Relaxed structures from a DFT study of PH3 adsorbed on bare TiN(111), ending in Ti

They can include metastable forms and reference structures, such as a clean host or a free molecule. Learned potentials proposed many of the starting structures, and made any amorphous part.

A slab (H3N36O12PTi48, net moment 6 μB), relaxed in r2SCAN+rVV10 with the first 48 atoms held:
100
Lattice="10.3475 0 0 -5.1737 8.9612 0 0 0 25" pbc="T T F"
O 1.725 0 5
O 6.898 0 5
O -0.862 1.494 5
O 4.311 1.494 5
O 1.725 2.987 5
O 6.898 2.987 5
O -0.862 4.481 5
O 4.311 4.481 5
O -3.449 5.974 5
O 1.725 5.974 5
O -0.862 7.468 5
O 4.311 7.468 5
Ti 3.449 0 5.95
Ti 8.623 0 5.95
Ti 0.862 1.494 5.95
Ti 6.036 1.494 5.95
Ti -1.725 2.987 5.95
Ti 3.449 2.987 5.95
Ti 0.862 4.481 5.95
Ti 6.036 4.481 5.95
Ti -1.725 5.974 5.95
Ti 3.449 5.974 5.95
Ti -4.311 7.468 5.95
Ti 0.862 7.468 5.95
N 0 0 7.17
N 5.174 0 7.17
N 2.587 1.494 7.17
N 7.761 1.494 7.17
N 0 2.987 7.17
N 5.174 2.987 7.17
N -2.587 4.481 7.17
N 2.587 4.481 7.17
N 0 5.974 7.17
N 5.174 5.974 7.17
N -2.587 7.468 7.17
N 2.587 7.468 7.17
Ti 1.725 0 8.389
Ti 6.898 0 8.389
Ti -0.862 1.494 8.389
Ti 4.311 1.494 8.389
Ti 1.725 2.987 8.389
Ti 6.898 2.987 8.389
Ti -0.862 4.481 8.389
Ti 4.311 4.481 8.389
Ti -3.449 5.974 8.389
Ti 1.725 5.974 8.389
Ti -0.862 7.468 8.389
Ti 4.311 7.468 8.389
N 3.447 0.004 9.626
N 8.625 0.003 9.63
N 0.864 1.496 9.631
N 6.036 1.497 9.627
N -1.721 2.987 9.623
N 3.449 2.991 9.63
N 0.864 4.485 9.628
N 6.038 4.479 9.629
N -1.719 5.975 9.629
N 3.452 5.981 9.627
N -4.309 7.47 9.629
N 0.864 7.472 9.63
Ti 5.165 0.008 10.869
Ti 2.582 1.494 10.867
Ti 7.764 1.492 10.857
Ti 0.001 2.985 10.858
Ti 5.173 2.98 10.871
Ti -2.582 4.473 10.865
Ti 2.587 4.492 10.873
Ti 0.009 5.974 10.874
Ti 5.176 5.971 10.86
Ti -2.583 7.467 10.859
Ti 2.591 7.473 10.866
Ti -5.171 8.958 10.86
N 1.736 0 12.094
N 6.88 0.001 12.077
N -0.861 1.5 12.095
N 4.298 1.496 12.085
N 1.741 3.007 12.079
N 6.893 2.99 12.077
N -0.853 4.491 12.077
N 4.315 4.488 12.085
N -3.434 5.957 12.072
N 1.737 5.99 12.086
N -0.862 7.473 12.085
N 4.316 7.462 12.094
Ti 3.47 0.014 13.217
Ti 8.633 0.032 13.231
Ti 0.844 1.508 13.232
Ti 6.064 1.498 13.199
Ti -1.725 3.005 13.209
Ti 3.462 2.995 13.206
Ti 0.859 4.468 13.202
Ti 6.048 4.492 13.206
Ti -1.724 5.981 13.207
Ti 3.442 5.975 13.217
Ti -4.303 7.476 13.195
Ti 0.868 7.472 13.206
H 7.731 1.513 14.185
H 0.009 3.03 14.188
P -5.099 8.84 14.959
H 10.345 0.003 16.361

A slab (H3N36O12PTi48, net moment 5.2 μB), relaxed in r2SCAN+rVV10 with the first 48 atoms held:
100
Lattice="10.3475 0 0 -5.1737 8.9612 0 0 0 25" pbc="T T F"
O 1.725 0 5
O 6.898 0 5
O -0.862 1.494 5
O 4.311 1.494 5
O 1.725 2.987 5
O 6.898 2.987 5
O -0.862 4.481 5
O 4.311 4.481 5
O -3.449 5.974 5
O 1.725 5.974 5
O -0.862 7.468 5
O 4.311 7.468 5
Ti 3.449 0 5.95
Ti 8.623 0 5.95
Ti 0.862 1.494 5.95
Ti 6.036 1.494 5.95
Ti -1.725 2.987 5.95
Ti 3.449 2.987 5.95
Ti 0.862 4.481 5.95
Ti 6.036 4.481 5.95
Ti -1.725 5.974 5.95
Ti 3.449 5.974 5.95
Ti -4.311 7.468 5.95
Ti 0.862 7.468 5.95
N 0 0 7.17
N 5.174 0 7.17
N 2.587 1.494 7.17
N 7.761 1.494 7.17
N 0 2.987 7.17
N 5.174 2.987 7.17
N -2.587 4.481 7.17
N 2.587 4.481 7.17
N 0 5.974 7.17
N 5.174 5.974 7.17
N -2.587 7.468 7.17
N 2.587 7.468 7.17
Ti 1.725 0 8.389
Ti 6.898 0 8.389
Ti -0.862 1.494 8.389
Ti 4.311 1.494 8.389
Ti 1.725 2.987 8.389
Ti 6.898 2.987 8.389
Ti -0.862 4.481 8.389
Ti 4.311 4.481 8.389
Ti -3.449 5.974 8.389
Ti 1.725 5.974 8.389
Ti -0.862 7.468 8.389
Ti 4.311 7.468 8.389
N 3.447 0.003 9.63
N 8.624 0.004 9.629
N 0.865 1.495 9.628
N 6.036 1.496 9.628
N -1.721 2.986 9.625
N 3.45 2.991 9.631
N 0.865 4.486 9.627
N 6.038 4.481 9.627
N -1.724 5.976 9.631
N 3.453 5.982 9.625
N -4.31 7.473 9.628
N 0.862 7.471 9.629
Ti 0.004 0 10.875
Ti 5.171 0.001 10.872
Ti 2.582 1.497 10.869
Ti 7.755 1.5 10.864
Ti 0.007 2.987 10.857
Ti 5.18 2.99 10.873
Ti 2.584 4.496 10.869
Ti 7.758 4.468 10.868
Ti 0.004 5.973 10.873
Ti 5.182 5.976 10.855
Ti -2.592 7.467 10.869
Ti 2.581 7.466 10.864
N 1.735 0.004 12.075
N 6.882 0.005 12.077
N -0.857 1.503 12.087
N 4.313 1.494 12.089
N 1.734 3.005 12.08
N 6.896 2.976 12.078
N -0.857 4.481 12.082
N 4.316 4.488 12.083
N -3.439 5.966 12.078
N 1.722 5.993 12.079
N -0.86 7.477 12.09
N 4.317 7.467 12.088
Ti 3.44 0.008 13.211
Ti 8.636 0.008 13.215
Ti 0.843 1.482 13.243
Ti 6.053 1.504 13.204
Ti -1.72 3.017 13.207
Ti 3.448 2.992 13.207
Ti 0.876 4.473 13.203
Ti 6.053 4.507 13.202
Ti -1.726 5.986 13.208
Ti 3.457 5.964 13.205
Ti -4.328 7.496 13.245
Ti 0.88 7.476 13.205
H 0.009 3.029 14.165
H 5.184 5.948 14.165
P 10.298 0.012 15.051
H 8.773 0.011 15.153

A slab (H3N36O12PTi48, net moment 7.5 μB), relaxed in r2SCAN+rVV10 with the first 48 atoms held:
100
Lattice="10.3475 0 0 -5.1737 8.9612 0 0 0 25" pbc="T T F"
O 1.725 0 5
O 6.898 0 5
O -0.862 1.494 5
O 4.311 1.494 5
O 1.725 2.987 5
O 6.898 2.987 5
O -0.862 4.481 5
O 4.311 4.481 5
O -3.449 5.974 5
O 1.725 5.974 5
O -0.862 7.468 5
O 4.311 7.468 5
Ti 3.449 0 5.95
Ti 8.623 0 5.95
Ti 0.862 1.494 5.95
Ti 6.036 1.494 5.95
Ti -1.725 2.987 5.95
Ti 3.449 2.987 5.95
Ti 0.862 4.481 5.95
Ti 6.036 4.481 5.95
Ti -1.725 5.974 5.95
Ti 3.449 5.974 5.95
Ti -4.311 7.468 5.95
Ti 0.862 7.468 5.95
N 0 0 7.17
N 5.174 0 7.17
N 2.587 1.494 7.17
N 7.761 1.494 7.17
N 0 2.987 7.17
N 5.174 2.987 7.17
N -2.587 4.481 7.17
N 2.587 4.481 7.17
N 0 5.974 7.17
N 5.174 5.974 7.17
N -2.587 7.468 7.17
N 2.587 7.468 7.17
Ti 1.725 0 8.389
Ti 6.898 0 8.389
Ti -0.862 1.494 8.389
Ti 4.311 1.494 8.389
Ti 1.725 2.987 8.389
Ti 6.898 2.987 8.389
Ti -0.862 4.481 8.389
Ti 4.311 4.481 8.389
Ti -3.449 5.974 8.389
Ti 1.725 5.974 8.389
Ti -0.862 7.468 8.389
Ti 4.311 7.468 8.389
N 3.453 0.007 9.628
N 8.621 0.001 9.631
N 0.863 1.496 9.631
N 6.038 1.497 9.629
N -1.719 2.985 9.63
N 3.453 2.997 9.63
N 0.862 4.482 9.631
N 6.039 4.485 9.626
N -1.72 5.975 9.629
N 3.446 5.978 9.629
N -4.311 7.471 9.627
N 0.86 7.47 9.633
Ti 5.17 0.003 10.874
Ti 10.344 -0.001 10.863
Ti 2.591 1.506 10.856
Ti 7.762 1.492 10.87
Ti 0.002 2.986 10.882
Ti 5.177 2.991 10.869
Ti -2.576 4.469 10.859
Ti 2.586 4.484 10.872
Ti -0.005 5.976 10.875
Ti 5.166 5.984 10.866
Ti -2.58 7.471 10.851
Ti 2.583 7.466 10.871
N -3.435 5.971 12.013
N 6.9 0.003 12.095
N 4.316 1.522 12.079
N 9.482 1.494 12.087
N 1.733 2.989 12.093
N 6.904 2.995 12.091
N -0.864 4.487 12.098
N 4.318 4.485 12.089
N 1.72 5.977 12.094
N -0.871 7.453 12.103
N 4.306 7.477 12.091
N -3.443 8.955 12.053
Ti 3.461 0.02 13.191
Ti 8.625 0.004 13.211
Ti 0.865 1.484 13.231
Ti 6.039 1.516 13.215
Ti -1.719 2.994 13.218
Ti 3.471 3.011 13.206
Ti 0.86 4.484 13.221
Ti 6.066 4.531 13.217
Ti -1.768 5.97 13.233
Ti 3.457 5.984 13.213
Ti 0.855 7.474 13.22
Ti -4.291 7.438 13.252
H 6.884 5.923 14.372
P 1.809 0.034 14.994
H 0.984 1.381 15.125
H -3.388 8.853 16.396

A slab (H3N36O12PTi48, net moment 7.5 μB), relaxed in r2SCAN+rVV10 with the first 48 atoms held:
100
Lattice="10.3475 0 0 -5.1737 8.9612 0 0 0 25" pbc="T T F"
O 1.725 0 5
O 6.898 0 5
O -0.862 1.494 5
O 4.311 1.494 5
O 1.725 2.987 5
O 6.898 2.987 5
O -0.862 4.481 5
O 4.311 4.481 5
O -3.449 5.974 5
O 1.725 5.974 5
O -0.862 7.468 5
O 4.311 7.468 5
Ti 3.449 0 5.95
Ti 8.623 0 5.95
Ti 0.862 1.494 5.95
Ti 6.036 1.494 5.95
Ti -1.725 2.987 5.95
Ti 3.449 2.987 5.95
Ti 0.862 4.481 5.95
Ti 6.036 4.481 5.95
Ti -1.725 5.974 5.95
Ti 3.449 5.974 5.95
Ti -4.311 7.468 5.95
Ti 0.862 7.468 5.95
N 0 0 7.17
N 5.174 0 7.17
N 2.587 1.494 7.17
N 7.761 1.494 7.17
N 0 2.987 7.17
N 5.174 2.987 7.17
N -2.587 4.481 7.17
N 2.587 4.481 7.17
N 0 5.974 7.17
N 5.174 5.974 7.17
N -2.587 7.468 7.17
N 2.587 7.468 7.17
Ti 1.725 0 8.389
Ti 6.898 0 8.389
Ti -0.862 1.494 8.389
Ti 4.311 1.494 8.389
Ti 1.725 2.987 8.389
Ti 6.898 2.987 8.389
Ti -0.862 4.481 8.389
Ti 4.311 4.481 8.389
Ti -3.449 5.974 8.389
Ti 1.725 5.974 8.389
Ti -0.862 7.468 8.389
Ti 4.311 7.468 8.389
N 3.453 0.007 9.628
N 8.621 0.001 9.631
N 0.863 1.496 9.631
N 6.038 1.497 9.629
N -1.719 2.985 9.629
N 3.453 2.997 9.63
N 0.862 4.482 9.631
N 6.039 4.485 9.626
N -1.72 5.975 9.629
N 3.446 5.978 9.629
N -4.31 7.471 9.627
N 0.86 7.471 9.633
Ti 5.169 0.003 10.875
Ti 10.344 -0.001 10.863
Ti 2.591 1.506 10.857
Ti 7.762 1.491 10.869
Ti 0.002 2.986 10.882
Ti 5.177 2.991 10.869
Ti -2.576 4.468 10.859
Ti 2.586 4.484 10.873
Ti -0.005 5.976 10.875
Ti 5.166 5.983 10.866
Ti -2.579 7.471 10.85
Ti 2.584 7.466 10.871
N -3.435 5.972 12.012
N 6.901 0.003 12.094
N 4.316 1.522 12.08
N 9.482 1.494 12.087
N 1.732 2.989 12.093
N 6.905 2.995 12.091
N -0.864 4.487 12.097
N 4.318 4.486 12.089
N 1.72 5.978 12.094
N -0.871 7.453 12.104
N 4.306 7.477 12.091
N -3.443 8.955 12.053
Ti 3.46 0.021 13.192
Ti 8.626 0.004 13.21
Ti 0.865 1.484 13.232
Ti 6.039 1.516 13.215
Ti -1.718 2.993 13.218
Ti 3.47 3.011 13.206
Ti 0.859 4.484 13.221
Ti 6.066 4.532 13.217
Ti -1.768 5.97 13.233
Ti 3.457 5.984 13.213
Ti -4.291 7.438 13.249
Ti 0.856 7.475 13.219
H 6.885 5.921 14.369
P 1.809 0.032 14.994
H 0.979 1.38 15.126
H -3.397 8.846 16.394

A slab (H3N36O12PTi48, net moment 5.3 μB), relaxed in rev-vdW-DF2 with the first 48 atoms held:
100
Lattice="10.362 0 0 -5.181 8.9737 0 0 0 25.035" pbc="T T F"
O 1.727 0 5.007
O 6.908 0 5.007
O -0.863 1.496 5.007
O 4.317 1.496 5.007
O 1.727 2.991 5.007
O 6.908 2.991 5.007
O -0.863 4.487 5.007
O 4.317 4.487 5.007
O -3.454 5.982 5.007
O 1.727 5.982 5.007
O -0.863 7.479 5.007
O 4.317 7.479 5.007
Ti 3.454 0 5.958
Ti 8.635 0 5.958
Ti 0.863 1.496 5.958
Ti 6.045 1.496 5.958
Ti -1.727 2.991 5.958
Ti 3.454 2.991 5.958
Ti 0.863 4.487 5.958
Ti 6.045 4.487 5.958
Ti -1.727 5.982 5.958
Ti 3.454 5.982 5.958
Ti -4.317 7.479 5.958
Ti 0.863 7.479 5.958
N 0 0 7.18
N 5.181 0 7.18
N 2.591 1.496 7.18
N 7.772 1.496 7.18
N 0 2.991 7.18
N 5.181 2.991 7.18
N -2.591 4.487 7.18
N 2.591 4.487 7.18
N 0 5.982 7.18
N 5.181 5.982 7.18
N -2.591 7.479 7.18
N 2.591 7.479 7.18
Ti 1.727 0 8.401
Ti 6.908 0 8.401
Ti -0.863 1.496 8.401
Ti 4.317 1.496 8.401
Ti 1.727 2.991 8.401
Ti 6.908 2.991 8.401
Ti -0.863 4.487 8.401
Ti 4.317 4.487 8.401
Ti -3.454 5.982 8.401
Ti 1.727 5.982 8.401
Ti -0.863 7.479 8.401
Ti 4.317 7.479 8.401
N 3.457 0.004 9.641
N 0.866 1.502 9.641
N 6.047 1.494 9.641
N -1.723 2.992 9.641
N 3.458 2.998 9.64
N 0.861 4.489 9.641
N 6.051 4.483 9.639
N -1.73 5.985 9.64
N 3.453 5.986 9.64
N -4.312 7.487 9.64
N 0.862 7.482 9.641
N 3.457 8.972 9.64
Ti 5.19 5.982 10.829
Ti 0.006 0.007 10.885
Ti 5.183 0 10.889
Ti 2.594 1.506 10.878
Ti 7.775 1.487 10.876
Ti 0.001 2.993 10.889
Ti 5.186 2.989 10.883
Ti -2.585 4.484 10.882
Ti 2.583 4.492 10.88
Ti -0.009 5.983 10.878
Ti -2.586 7.484 10.883
Ti 2.582 7.477 10.881
N 1.738 0.02 12.101
N 6.912 0.002 12.115
N -0.862 1.496 12.116
N 4.319 1.502 12.117
N 1.731 2.997 12.115
N 6.92 2.979 12.102
N -0.863 4.49 12.117
N 4.319 4.49 12.09
N -3.445 5.986 12.106
N 1.708 5.987 12.11
N -0.863 7.482 12.116
N 4.318 7.483 12.089
Ti 3.451 0.009 13.22
Ti 8.635 0.001 13.228
Ti 0.869 1.5 13.22
Ti 6.052 1.506 13.219
Ti -1.727 2.997 13.218
Ti 3.457 3.006 13.228
Ti 0.871 4.497 13.22
Ti 6.04 4.484 13.224
Ti -1.714 5.989 13.227
Ti 3.48 5.989 13.223
Ti -4.322 7.495 13.224
Ti 0.87 7.485 13.219
H 5.204 5.988 13.745
H 6.05 4.911 15.244
H 6.048 7.078 15.244
P 4.958 5.993 15.391

A slab (H3N36O12PTi48, net moment 4 μB), relaxed in vdW-DF2 with the first 48 atoms held:
100
Lattice="10.6041 0 0 -5.3021 9.1834 0 0 0 25.62" pbc="T T F"
O 1.768 0 5.124
O 7.069 0 5.124
O -0.883 1.531 5.124
O 4.418 1.531 5.124
O 1.768 3.061 5.124
O 7.069 3.061 5.124
O -0.883 4.592 5.124
O 4.418 4.592 5.124
O -3.535 6.122 5.124
O 1.768 6.122 5.124
O -0.883 7.653 5.124
O 4.418 7.653 5.124
Ti 3.534 0 6.098
Ti 8.837 0 6.098
Ti 0.883 1.531 6.098
Ti 6.186 1.531 6.098
Ti -1.768 3.061 6.098
Ti 3.534 3.061 6.098
Ti 0.883 4.592 6.098
Ti 6.186 4.592 6.098
Ti -1.768 6.122 6.098
Ti 3.534 6.122 6.098
Ti -4.418 7.653 6.098
Ti 0.883 7.653 6.098
N 0 0 7.348
N 5.302 0 7.348
N 2.651 1.531 7.348
N 7.953 1.531 7.348
N 0 3.061 7.348
N 5.302 3.061 7.348
N -2.651 4.592 7.348
N 2.651 4.592 7.348
N 0 6.122 7.348
N 5.302 6.122 7.348
N -2.651 7.653 7.348
N 2.651 7.653 7.348
Ti 1.768 0 8.597
Ti 7.069 0 8.597
Ti -0.883 1.531 8.597
Ti 4.418 1.531 8.597
Ti 1.768 3.061 8.597
Ti 7.069 3.061 8.597
Ti -0.883 4.592 8.597
Ti 4.418 4.592 8.597
Ti -3.535 6.122 8.597
Ti 1.768 6.122 8.597
Ti -0.883 7.653 8.597
Ti 4.418 7.653 8.597
N 3.536 0.003 9.86
N 8.839 0.002 9.865
N 0.885 1.534 9.863
N 6.189 1.53 9.861
N -1.765 3.064 9.862
N 3.537 3.064 9.863
N 0.887 4.596 9.862
N 6.187 4.594 9.861
N -1.769 6.125 9.861
N 3.536 6.124 9.863
N -4.421 7.656 9.861
N 0.888 7.655 9.862
Ti 0.001 0.003 11.14
Ti 2.65 1.529 11.136
Ti 7.959 1.533 11.134
Ti 0.001 3.066 11.134
Ti 5.31 3.058 11.129
Ti 2.656 4.595 11.138
Ti 7.95 4.593 11.136
Ti -0.004 6.13 11.129
Ti 5.295 6.123 11.127
Ti 2.66 7.648 11.124
Ti -2.658 7.657 11.126
Ti -0.001 9.18 11.134
N 1.775 0.016 12.391
N 7.074 0.001 12.377
N -0.874 1.549 12.396
N 4.423 1.532 12.391
N 1.767 3.066 12.396
N 7.078 3.051 12.391
N -0.878 4.596 12.393
N 4.423 4.579 12.388
N -3.527 6.126 12.385
N 1.762 6.129 12.376
N -0.903 7.656 12.387
N 4.414 7.659 12.411
Ti 3.538 0.002 13.518
Ti 8.825 0.012 13.537
Ti 0.888 1.536 13.528
Ti 6.185 1.548 13.524
Ti -1.767 3.072 13.523
Ti 3.535 3.064 13.524
Ti 0.893 4.605 13.528
Ti 6.178 4.612 13.518
Ti -1.748 6.131 13.52
Ti -4.395 7.647 13.514
Ti 0.915 7.663 13.52
Ti 3.541 6.122 13.56
H 5.346 6.124 14.491
P 2.456 7.694 15.52
H 3.603 8.688 15.532
H 3.383 6.555 15.65

A slab (H3N36O12PTi48, net moment 6.2 μB), relaxed in RPBE with the first 48 atoms held:
100
Lattice="10.4686 0 0 -5.2343 9.066 0 0 0 25.2925" pbc="T T F"
O 1.745 0 5.059
O 6.979 0 5.059
O -0.872 1.512 5.059
O 4.361 1.512 5.059
O 1.745 3.022 5.059
O 6.979 3.022 5.059
O -0.872 4.533 5.059
O 4.361 4.533 5.059
O -3.489 6.044 5.059
O 1.745 6.044 5.059
O -0.872 7.555 5.059
O 4.361 7.555 5.059
Ti 3.489 0 6.02
Ti 8.724 0 6.02
Ti 0.872 1.512 6.02
Ti 6.107 1.512 6.02
Ti -1.745 3.022 6.02
Ti 3.489 3.022 6.02
Ti 0.872 4.533 6.02
Ti 6.107 4.533 6.02
Ti -1.745 6.044 6.02
Ti 3.489 6.044 6.02
Ti -4.361 7.555 6.02
Ti 0.872 7.555 6.02
N 0 0 7.254
N 5.234 0 7.254
N 2.617 1.512 7.254
N 7.852 1.512 7.254
N 0 3.022 7.254
N 5.234 3.022 7.254
N -2.617 4.533 7.254
N 2.617 4.533 7.254
N 0 6.044 7.254
N 5.234 6.044 7.254
N -2.617 7.555 7.254
N 2.617 7.555 7.254
Ti 1.745 0 8.487
Ti 6.979 0 8.487
Ti -0.872 1.512 8.487
Ti 4.361 1.512 8.487
Ti 1.745 3.022 8.487
Ti 6.979 3.022 8.487
Ti -0.872 4.533 8.487
Ti 4.361 4.533 8.487
Ti -3.489 6.044 8.487
Ti 1.745 6.044 8.487
Ti -0.872 7.555 8.487
Ti 4.361 7.555 8.487
N 3.493 0.004 9.741
N 8.726 -0.001 9.74
N 0.875 1.517 9.741
N 6.109 1.51 9.741
N -1.741 3.023 9.741
N 3.493 3.028 9.74
N 0.871 4.536 9.741
N 6.113 4.53 9.739
N -1.748 6.047 9.739
N 3.489 6.047 9.74
N -4.357 7.563 9.74
N 0.872 7.559 9.741
Ti 5.243 6.043 10.936
Ti 0.006 0.005 11
Ti 5.236 0 11.003
Ti 2.62 1.52 10.99
Ti 7.854 1.504 10.988
Ti 0.001 3.024 11.003
Ti 5.239 3.021 10.999
Ti -2.612 4.53 10.997
Ti 2.611 4.538 10.995
Ti -0.008 6.044 10.99
Ti -2.613 7.561 10.998
Ti 2.61 7.554 10.996
N 1.754 0.016 12.227
N 6.983 0.003 12.239
N -0.871 1.512 12.241
N 4.364 1.517 12.241
N 1.748 3.027 12.24
N 6.989 3.014 12.227
N -0.871 4.537 12.241
N 4.364 4.536 12.216
N -3.481 6.048 12.23
N 1.729 6.048 12.235
N -0.871 7.56 12.24
N 4.364 7.561 12.216
Ti 3.486 0.009 13.354
Ti 8.723 0.006 13.361
Ti 0.878 1.514 13.354
Ti 6.115 1.525 13.353
Ti -1.747 3.03 13.352
Ti 3.491 3.034 13.36
Ti 0.881 4.545 13.353
Ti 6.1 4.537 13.363
Ti -1.73 6.051 13.359
Ti 3.522 6.051 13.36
Ti -4.368 7.567 13.363
Ti 0.881 7.562 13.353
H 5.256 6.05 13.902
H 6.042 4.976 15.455
H 6.034 7.14 15.456
P 4.968 6.054 15.575

A slab (H3N36O12PTi48, net moment 2.3 μB), relaxed in rev-vdW-DF2 with the first 48 atoms held:
100
Lattice="10.362 0 0 -5.181 8.9737 0 0 0 25.035" pbc="T T F"
O 1.727 0 5.007
O 6.908 0 5.007
O -0.863 1.496 5.007
O 4.317 1.496 5.007
O 1.727 2.991 5.007
O 6.908 2.991 5.007
O -0.863 4.487 5.007
O 4.317 4.487 5.007
O -3.454 5.982 5.007
O 1.727 5.982 5.007
O -0.863 7.479 5.007
O 4.317 7.479 5.007
Ti 3.454 0 5.958
Ti 8.635 0 5.958
Ti 0.863 1.496 5.958
Ti 6.045 1.496 5.958
Ti -1.727 2.991 5.958
Ti 3.454 2.991 5.958
Ti 0.863 4.487 5.958
Ti 6.045 4.487 5.958
Ti -1.727 5.982 5.958
Ti 3.454 5.982 5.958
Ti -4.317 7.479 5.958
Ti 0.863 7.479 5.958
N 0 0 7.18
N 5.181 0 7.18
N 2.591 1.496 7.18
N 7.772 1.496 7.18
N 0 2.991 7.18
N 5.181 2.991 7.18
N -2.591 4.487 7.18
N 2.591 4.487 7.18
N 0 5.982 7.18
N 5.181 5.982 7.18
N -2.591 7.479 7.18
N 2.591 7.479 7.18
Ti 1.727 0 8.401
Ti 6.908 0 8.401
Ti -0.863 1.496 8.401
Ti 4.317 1.496 8.401
Ti 1.727 2.991 8.401
Ti 6.908 2.991 8.401
Ti -0.863 4.487 8.401
Ti 4.317 4.487 8.401
Ti -3.454 5.982 8.401
Ti 1.727 5.982 8.401
Ti -0.863 7.479 8.401
Ti 4.317 7.479 8.401
N 3.456 0.003 9.64
N 8.634 0.008 9.642
N 0.863 1.499 9.641
N 6.04 1.499 9.641
N 3.455 2.994 9.642
N 8.634 2.99 9.642
N 0.867 4.485 9.637
N 6.047 4.493 9.64
N -1.723 5.978 9.639
N 3.457 5.992 9.639
N -4.314 7.485 9.636
N 0.867 7.477 9.64
Ti 0.003 0.01 10.874
Ti 2.583 1.496 10.872
Ti 7.756 1.498 10.889
Ti 0.003 2.983 10.876
Ti 5.185 3.001 10.878
Ti 2.593 4.498 10.874
Ti 7.77 4.478 10.884
Ti 0.008 5.974 10.881
Ti 5.191 5.994 10.88
Ti -2.586 7.469 10.871
Ti 2.589 7.49 10.886
Ti 0.005 8.966 10.875
N 1.73 0.001 12.105
N 6.889 0.008 12.124
N 4.314 1.501 12.101
N 9.491 1.5 12.108
N 1.73 2.999 12.106
N 6.888 2.992 12.123
N -0.86 4.489 12.113
N 4.338 4.521 12.098
N -3.446 5.979 12.109
N 1.735 5.993 12.11
N -0.843 7.452 12.099
N 4.32 7.485 12.112
Ti 8.655 0.013 13.213
Ti 6.035 1.504 13.241
Ti -1.708 2.994 13.212
Ti 3.451 3.02 13.2
Ti 0.858 4.472 13.217
Ti 6.05 4.507 13.21
Ti -1.729 5.991 13.21
Ti 3.454 5.989 13.21
Ti -4.322 7.51 13.216
Ti 0.869 7.475 13.21
Ti -1.729 8.959 13.196
Ti 0.88 1.504 13.276
H 10.343 0.004 14.224
H -0.021 3.001 14.225
P 2.983 1.5 14.978
H 2.879 1.506 16.395

A slab (H3N36O12PTi48, net moment 1.7 μB), relaxed in vdW-DF2 with the first 48 atoms held:
100
Lattice="10.6041 0 0 -5.3021 9.1834 0 0 0 25.62" pbc="T T F"
O 1.768 0 5.124
O 7.069 0 5.124
O -0.883 1.531 5.124
O 4.418 1.531 5.124
O 1.768 3.061 5.124
O 7.069 3.061 5.124
O -0.883 4.592 5.124
O 4.418 4.592 5.124
O -3.535 6.122 5.124
O 1.768 6.122 5.124
O -0.883 7.653 5.124
O 4.418 7.653 5.124
Ti 3.534 0 6.098
Ti 8.837 0 6.098
Ti 0.883 1.531 6.098
Ti 6.186 1.531 6.098
Ti -1.768 3.061 6.098
Ti 3.534 3.061 6.098
Ti 0.883 4.592 6.098
Ti 6.186 4.592 6.098
Ti -1.768 6.122 6.098
Ti 3.534 6.122 6.098
Ti -4.418 7.653 6.098
Ti 0.883 7.653 6.098
N 0 0 7.348
N 5.302 0 7.348
N 2.651 1.531 7.348
N 7.953 1.531 7.348
N 0 3.061 7.348
N 5.302 3.061 7.348
N -2.651 4.592 7.348
N 2.651 4.592 7.348
N 0 6.122 7.348
N 5.302 6.122 7.348
N -2.651 7.653 7.348
N 2.651 7.653 7.348
Ti 1.768 0 8.597
Ti 7.069 0 8.597
Ti -0.883 1.531 8.597
Ti 4.418 1.531 8.597
Ti 1.768 3.061 8.597
Ti 7.069 3.061 8.597
Ti -0.883 4.592 8.597
Ti 4.418 4.592 8.597
Ti -3.535 6.122 8.597
Ti 1.768 6.122 8.597
Ti -0.883 7.653 8.597
Ti 4.418 7.653 8.597
N 3.535 0.004 9.866
N 8.837 0.006 9.863
N 0.886 1.533 9.867
N 6.18 1.533 9.863
N 3.534 3.062 9.867
N 8.836 3.06 9.863
N 0.887 4.589 9.86
N 6.187 4.596 9.861
N -1.765 6.12 9.86
N 3.536 6.128 9.859
N -4.415 7.66 9.858
N 0.885 7.653 9.861
Ti 0.003 0.01 11.124
Ti 2.645 1.53 11.139
Ti 7.941 1.532 11.135
Ti 0.003 3.05 11.125
Ti 5.303 3.07 11.13
Ti 2.652 4.598 11.126
Ti 7.952 4.584 11.132
Ti 0.008 6.112 11.13
Ti 5.311 6.134 11.13
Ti -2.648 7.647 11.123
Ti 2.651 7.663 11.133
Ti 0.001 9.176 11.128
N 1.774 -0.001 12.397
N 7.05 0.005 12.398
N 4.415 1.534 12.393
N 9.706 1.533 12.387
N 1.773 3.068 12.397
N 7.049 3.062 12.398
N -0.882 4.596 12.394
N 4.439 4.625 12.38
N -3.529 6.117 12.388
N 1.774 6.132 12.389
N -0.863 7.626 12.381
N 4.419 7.655 12.393
Ti 8.85 0.01 13.517
Ti 6.192 1.537 13.539
Ti -1.756 3.065 13.516
Ti 3.535 3.092 13.533
Ti 0.874 4.582 13.523
Ti 6.192 4.611 13.515
Ti -1.775 6.138 13.511
Ti 3.529 6.121 13.511
Ti 0.889 7.648 13.514
Ti -4.426 7.677 13.522
Ti -1.766 9.165 13.531
Ti 0.888 1.538 13.591
H -0.032 3.081 14.514
H 5.272 9.175 14.513
P 2.978 1.535 15.318
H 2.857 1.538 16.726
